Relaxed structures: I-42d AgAlTe2(101) on Pmn21 Ag3PS4(100)

2 cells of AgAlTe2(101) on 2 of Ag3PS4(100), with [010] along [001]; the film is strained by +2.4% and +0.8% in the plane and −1.7% along its normal. The learned potential PET-MAD placed the film on the substrate, for up to three pairs of terminations. DFT then relaxed up to 6 Å on each side of the interface, with the rest of the substrate held and the rest of the film rigid, and the same atoms of each slab alone.

The interface (52 Ag, 16 Al, 12 P, 48 S and 32 Te atoms), relaxed in r2SCAN+rVV10:
160
Lattice="6.4887 0 0 0 13.7094 0 0 0 57.6" pbc="T T F"
S 2.306 4.721 6.704
S 2.306 11.575 6.704
Ag 2.639 2.482 7.318
Ag 2.639 9.336 7.318
S 5.258 5.432 8.036
S 5.258 12.287 8.036
P 3.236 5.496 8.327
P 3.236 12.351 8.327
S 2.385 0.536 8.585
S 2.385 7.39 8.585
Ag 6.286 0.552 9.005
Ag 6.286 7.407 9.005
S 2.688 4.559 10.109
S 2.688 11.413 10.109
Ag 3.548 2.122 10.168
Ag 3.548 8.976 10.168
Ag 0.139 4.883 10.277
Ag 0.139 11.738 10.277
S 5.987 2.406 10.592
S 5.987 9.261 10.592
P 0.167 1.339 12.246
S 2.207 1.321 12.246
Ag 3.223 5.852 12.246
S 5.789 6.331 12.246
P 0.167 8.193 12.246
S 2.207 8.176 12.246
Ag 3.223 12.707 12.246
S 5.789 13.186 12.246
S 6.021 2.363 13.921
Ag 0.337 4.81 13.932
S 6.021 9.218 13.921
Ag 0.337 11.664 13.932
Ag 3.581 2.045 14.337
S 2.776 4.492 14.349
Ag 3.581 8.9 14.337
S 2.776 11.346 14.349
S 2.545 0.523 16.024
Ag 6.468 1.003 16.024
P 3.411 5.516 16.024
S 5.451 5.534 16.024
S 2.545 7.378 16.024
Ag 6.468 7.857 16.024
P 3.411 12.371 16.024
S 5.451 12.388 16.024
Ag 3.581 2.045 17.711
S 2.776 4.492 17.699
Ag 3.581 8.9 17.711
S 2.776 11.346 17.699
S 6.021 2.363 18.128
Ag 0.337 4.81 18.116
S 6.021 9.218 18.128
Ag 0.337 11.664 18.116
P 0.167 1.339 19.803
S 2.207 1.321 19.803
Ag 3.223 5.852 19.803
S 5.789 6.331 19.803
P 0.167 8.193 19.803
S 2.207 8.176 19.803
Ag 3.223 12.707 19.803
S 5.789 13.186 19.803
S 6.021 2.363 21.478
Ag 0.337 4.81 21.489
S 6.021 9.218 21.478
Ag 0.337 11.664 21.489
Ag 3.581 2.045 21.894
S 2.776 4.492 21.906
Ag 3.581 8.9 21.894
S 2.776 11.346 21.906
Ag 0.101 0.729 23.383
S 5.447 5.645 23.539
S 2.635 0.528 23.629
P 3.402 5.533 23.58
S 2.522 7.401 23.604
P 3.43 12.328 23.601
Ag 6.385 8.014 23.684
S 5.467 12.2 23.651
Ag 3.773 8.874 25.249
S 2.746 11.301 25.246
Ag 0.267 4.41 25.35
S 2.789 4.565 25.309
S 5.751 2.107 25.412
Ag 3.117 2.032 25.64
S 6.208 9.338 25.798
Ag 0.409 11.876 25.913
Ag 3.798 6.304 26.88
Ag 2.998 13.145 27.017
S 6.26 6.242 27.174
P 6.088 1.329 27.289
P 0.484 8.147 27.317
S 2.506 8.316 27.505
S 5.528 13.094 27.528
S 1.608 1.548 27.763
S 4.718 2.446 28.417
S 6.302 8.952 29.136
Ag 1.672 13.277 29.48
Ag 5.293 6.402 29.827
Te 3.387 11.207 29.807
Te 0.622 4.38 30.087
Al 1.65 9.308 30.469
Al 5.382 2.534 30.627
Te 3.206 7.292 31.288
Te 6.442 0.29 31.452
Al 4.894 11.905 31.917
Al 1.972 5.126 32.12
Te 3.596 3.078 32.513
Te 0.155 10.014 32.545
Ag 1.936 0.985 33.346
Ag 5.108 7.828 33.296
Te 0.348 5.742 34.075
Te 3.539 12.543 34.074
Ag 5.13 3.637 34.771
Ag 1.828 10.458 34.753
Te 0.219 1.48 35.528
Te 3.464 8.335 35.528
Al 1.845 6.334 36.13
Al 5.09 13.189 36.13
Te 3.311 4.245 36.806
Te 0.067 11.1 36.806
Al 1.848 2.157 37.486
Al 5.092 9.012 37.486
Te 3.46 0.153 38.088
Te 0.216 7.008 38.088
Ag 5.119 4.841 38.853
Ag 1.875 11.695 38.853
Te 0.348 2.756 39.563
Te 3.592 9.61 39.563
Ag 5.119 0.668 40.274
Ag 1.875 7.523 40.274
Te 3.464 5.356 41.039
Te 0.219 12.211 41.039
Al 1.845 3.356 41.641
Al 5.09 10.21 41.641
Te 3.311 1.267 42.318
Te 0.067 8.122 42.318
Al 5.092 6.034 42.998
Al 1.848 12.888 42.998
Te 0.216 4.029 43.6
Te 3.46 10.884 43.6
Ag 5.119 1.862 44.364
Ag 1.875 8.717 44.364
Te 3.592 6.632 45.075
Te 0.348 13.486 45.075
Ag 1.875 4.545 45.786
Ag 5.119 11.399 45.786
Te 3.456 2.395 46.558
Te 0.212 9.25 46.558
Al 1.832 0.413 47.149
Al 5.076 7.267 47.149
Te 0.025 5.138 47.809
Te 3.269 11.993 47.809
Al 5.011 3.082 48.594
Al 1.766 9.937 48.594
Te 0.056 0.929 49.038
Te 3.301 7.784 49.038
Ag 2.251 5.141 49.405
Ag 5.496 11.996 49.405
Ag 2.06 2.282 50.09
Ag 5.304 9.137 50.09
Te 4.071 3.754 50.9
Te 0.826 10.608 50.9

The strained slab of I-42d AgAlTe2(101) alone (16 Ag, 16 Al and 32 Te atoms), relaxed in r2SCAN+rVV10:
64
Lattice="6.4887 0 0 0 13.7094 0 0 0 34.56" pbc="T T F"
Te 0.135 4.49 6.88
Te 3.382 11.346 6.878
Te 0.12 0.269 7.831
Te 3.362 7.125 7.833
Al 5.513 2.582 8.13
Al 2.271 9.44 8.13
Al 1.831 5.172 8.716
Al 5.075 12.027 8.715
Te 3.33 3.04 9.41
Te 0.085 9.894 9.409
Ag 1.737 0.8 10.057
Ag 4.981 7.655 10.058
Te 0.364 5.723 10.838
Te 3.609 12.577 10.838
Ag 5.106 3.631 11.491
Ag 1.861 10.485 11.491
Te 0.211 1.479 12.309
Te 3.456 8.333 12.309
Al 1.838 6.332 12.911
Al 5.082 13.187 12.911
Te 3.303 4.244 13.588
Te 0.059 11.099 13.588
Al 1.84 2.156 14.268
Al 5.085 9.011 14.268
Te 3.452 0.152 14.87
Te 0.208 7.006 14.87
Ag 5.112 4.839 15.634
Ag 1.867 11.694 15.634
Te 0.34 2.754 16.345
Te 3.585 9.609 16.345
Ag 5.111 0.667 17.056
Ag 1.867 7.521 17.056
Te 3.456 5.355 17.82
Te 0.211 12.21 17.82
Al 1.838 3.354 18.422
Al 5.082 10.209 18.422
Te 3.303 1.265 19.099
Te 0.059 8.12 19.099
Al 5.085 6.032 19.779
Al 1.84 12.887 19.779
Te 0.208 4.028 20.381
Te 3.452 10.883 20.381
Ag 5.112 1.861 21.146
Ag 1.867 8.715 21.146
Te 3.585 6.63 21.856
Te 0.34 13.485 21.856
Ag 1.867 4.543 22.567
Ag 5.111 11.398 22.567
Te 3.449 2.394 23.34
Te 0.204 9.248 23.34
Al 1.824 0.411 23.931
Al 5.069 7.266 23.931
Te 0.017 5.136 24.59
Te 3.261 11.991 24.59
Al 5.003 3.08 25.375
Al 1.759 9.935 25.375
Te 0.049 0.928 25.82
Te 3.293 7.782 25.82
Ag 2.244 5.14 26.186
Ag 5.488 11.994 26.186
Ag 2.052 2.281 26.872
Ag 5.296 9.135 26.872
Te 4.063 3.752 27.682
Te 0.819 10.607 27.682

The interface (52 Ag, 16 Al, 12 P, 48 S and 32 Te atoms), relaxed in r2SCAN+rVV10:
160
Lattice="6.4887 0 0 0 13.7094 0 0 0 57.6" pbc="T T F"
S 2.306 4.721 6.6
S 2.306 11.575 6.6
Ag 2.639 2.482 7.214
Ag 2.639 9.336 7.214
S 5.258 5.432 7.932
S 5.258 12.287 7.932
P 3.236 5.496 8.222
P 3.236 12.351 8.222
S 2.385 0.536 8.481
S 2.385 7.39 8.481
Ag 6.286 0.552 8.9
Ag 6.286 7.407 8.9
S 2.688 4.559 10.004
S 2.688 11.413 10.004
Ag 3.548 2.122 10.063
Ag 3.548 8.976 10.063
Ag 0.139 4.883 10.173
Ag 0.139 11.738 10.173
S 5.987 2.406 10.488
S 5.987 9.261 10.488
P 0.167 1.339 12.141
S 2.207 1.321 12.141
Ag 3.223 5.852 12.141
S 5.789 6.331 12.141
P 0.167 8.193 12.141
S 2.207 8.176 12.141
Ag 3.223 12.707 12.141
S 5.789 13.186 12.141
S 6.021 2.363 13.816
Ag 0.337 4.81 13.828
S 6.021 9.218 13.816
Ag 0.337 11.664 13.828
Ag 3.581 2.045 14.233
S 2.776 4.492 14.245
Ag 3.581 8.9 14.233
S 2.776 11.346 14.245
S 2.545 0.523 15.92
Ag 6.468 1.003 15.92
P 3.411 5.516 15.92
S 5.451 5.534 15.92
S 2.545 7.378 15.92
Ag 6.468 7.857 15.92
P 3.411 12.371 15.92
S 5.451 12.388 15.92
Ag 3.581 2.045 17.606
S 2.776 4.492 17.595
Ag 3.581 8.9 17.606
S 2.776 11.346 17.595
S 6.021 2.363 18.023
Ag 0.337 4.81 18.012
S 6.021 9.218 18.023
Ag 0.337 11.664 18.012
P 0.167 1.339 19.698
S 2.207 1.321 19.698
Ag 3.223 5.852 19.698
S 5.789 6.331 19.698
P 0.167 8.193 19.698
S 2.207 8.176 19.698
Ag 3.223 12.707 19.698
S 5.789 13.186 19.698
S 6.021 2.363 21.373
Ag 0.337 4.81 21.385
S 6.021 9.218 21.373
Ag 0.337 11.664 21.385
Ag 3.581 2.045 21.79
S 2.776 4.492 21.802
Ag 3.581 8.9 21.79
S 2.776 11.346 21.802
Ag 0.088 0.76 23.272
Ag 0.126 7.769 23.381
S 2.631 0.529 23.534
P 3.435 5.525 23.493
S 5.477 5.508 23.464
S 5.452 12.242 23.539
P 3.409 12.321 23.511
S 2.648 7.429 23.567
Ag 3.671 2.14 25.21
S 2.831 4.553 25.22
S 2.714 11.372 25.221
S 6.184 2.247 25.328
Ag 0.343 4.718 25.509
S 5.909 9.075 25.453
Ag 3.331 8.827 25.641
Ag 0.211 11.552 25.724
Ag 3.457 13.311 26.703
P 0.114 1.463 27.198
Ag 3.136 6.21 27.226
P 6.383 8.152 27.235
S 5.833 6.14 27.286
S 2.19 1.634 27.445
S 5.876 13.251 27.381
S 1.872 8.396 27.726
S 5.694 2.653 28.575
S 5.103 8.941 28.635
Ag 0.889 4.62 28.812
Ag 6.314 10.909 29.139
Ag 2.78 0.982 29.734
Te 3.375 5.064 30.11
Ag 5.567 6.724 30.124
Te 1.153 12.577 30.635
Ag 5.655 3.714 31.138
Ag 2.174 10.287 31.648
Te 0.865 7.894 31.847
Te 4.326 1.251 31.963
Al 2.516 5.913 32.418
Al 5.91 12.881 32.509
Te 4.423 10.761 33.146
Te 1.032 3.861 33.167
Al 2.548 1.779 33.836
Al 5.777 8.619 33.846
Te 4.128 6.625 34.386
Te 0.951 13.531 34.546
Ag 5.747 4.496 35.209
Ag 2.502 11.351 35.209
Te 4.029 2.411 35.919
Te 0.785 9.265 35.919
Ag 5.747 0.323 36.63
Ag 2.502 7.178 36.63
Te 0.913 5.012 37.395
Te 4.158 11.866 37.395
Al 2.532 3.011 37.997
Al 5.776 9.865 37.997
Te 1.066 0.922 38.674
Te 4.311 7.777 38.674
Al 5.774 5.689 39.354
Al 2.529 12.544 39.354
Te 4.162 3.685 39.956
Te 0.917 10.539 39.956
Ag 5.747 1.518 40.72
Ag 2.502 8.372 40.72
Te 0.785 6.287 41.431
Te 4.029 13.142 41.431
Ag 2.502 4.2 42.142
Ag 5.747 11.054 42.142
Te 0.913 2.033 42.907
Te 4.158 8.888 42.907
Al 2.532 0.032 43.509
Al 5.776 6.887 43.509
Te 4.311 4.798 44.185
Te 1.066 11.653 44.185
Al 5.774 2.71 44.865
Al 2.529 9.565 44.865
Te 4.162 0.706 45.467
Te 0.917 7.561 45.467
Ag 2.509 5.41 46.285
Ag 5.754 12.264 46.285
Te 0.761 3.317 46.935
Te 4.005 10.172 46.935
Ag 2.639 1.392 47.718
Ag 5.883 8.247 47.718
Te 4.288 6.005 48.362
Te 1.043 12.86 48.362
Al 5.78 3.866 49.056
Al 2.536 10.721 49.056
Al 2.106 6.449 49.65
Al 5.35 13.303 49.65
Te 4.253 1.909 49.944
Te 1.009 8.763 49.944
Te 0.982 4.548 50.899
Te 4.226 11.402 50.899

The strained slab of I-42d AgAlTe2(101) alone (16 Ag, 16 Al and 32 Te atoms), relaxed in r2SCAN+rVV10:
64
Lattice="6.4887 0 0 0 13.7094 0 0 0 34.56" pbc="T T F"
Te 3.638 5.304 6.876
Te 0.393 12.159 6.877
Ag 5.683 6.761 7.613
Ag 2.438 13.614 7.615
Ag 5.466 3.92 8.361
Ag 2.221 10.774 8.362
Te 4.393 1.272 8.731
Te 1.149 8.126 8.731
Al 2.696 5.986 9.177
Al 5.941 12.841 9.178
Te 1.188 3.935 9.968
Te 4.433 10.79 9.968
Al 2.627 1.806 10.626
Al 5.871 8.66 10.626
Te 4.246 6.671 11.222
Te 1.001 13.526 11.222
Ag 5.829 4.523 11.993
Ag 2.585 11.378 11.993
Te 4.112 2.438 12.704
Te 0.867 9.293 12.704
Ag 5.829 0.351 13.415
Ag 2.585 7.205 13.415
Te 0.996 5.039 14.18
Te 4.24 11.893 14.18
Al 2.614 3.038 14.782
Al 5.858 9.893 14.782
Te 1.149 0.949 15.458
Te 4.393 7.804 15.458
Al 5.856 5.716 16.138
Al 2.612 12.571 16.138
Te 4.244 3.712 16.741
Te 1 10.566 16.741
Ag 5.829 1.545 17.505
Ag 2.585 8.399 17.505
Te 0.867 6.314 18.215
Te 4.112 13.169 18.215
Ag 2.585 4.227 18.927
Ag 5.829 11.081 18.927
Te 0.996 2.06 19.691
Te 4.24 8.915 19.691
Al 2.614 0.059 20.293
Al 5.858 6.914 20.293
Te 4.393 4.826 20.97
Te 1.149 11.68 20.97
Al 5.856 2.737 21.65
Al 2.612 9.592 21.65
Te 4.244 0.733 22.252
Te 1 7.588 22.252
Ag 2.592 5.437 23.07
Ag 5.836 12.291 23.07
Te 0.844 3.344 23.72
Te 4.088 10.199 23.72
Ag 2.721 1.419 24.502
Ag 5.966 8.274 24.502
Te 4.37 6.032 25.147
Te 1.126 12.887 25.147
Al 5.863 3.893 25.841
Al 2.619 10.748 25.841
Al 2.188 6.476 26.435
Al 5.433 13.33 26.435
Te 4.336 1.936 26.729
Te 1.091 8.79 26.729
Te 1.064 4.575 27.684
Te 4.309 11.43 27.684
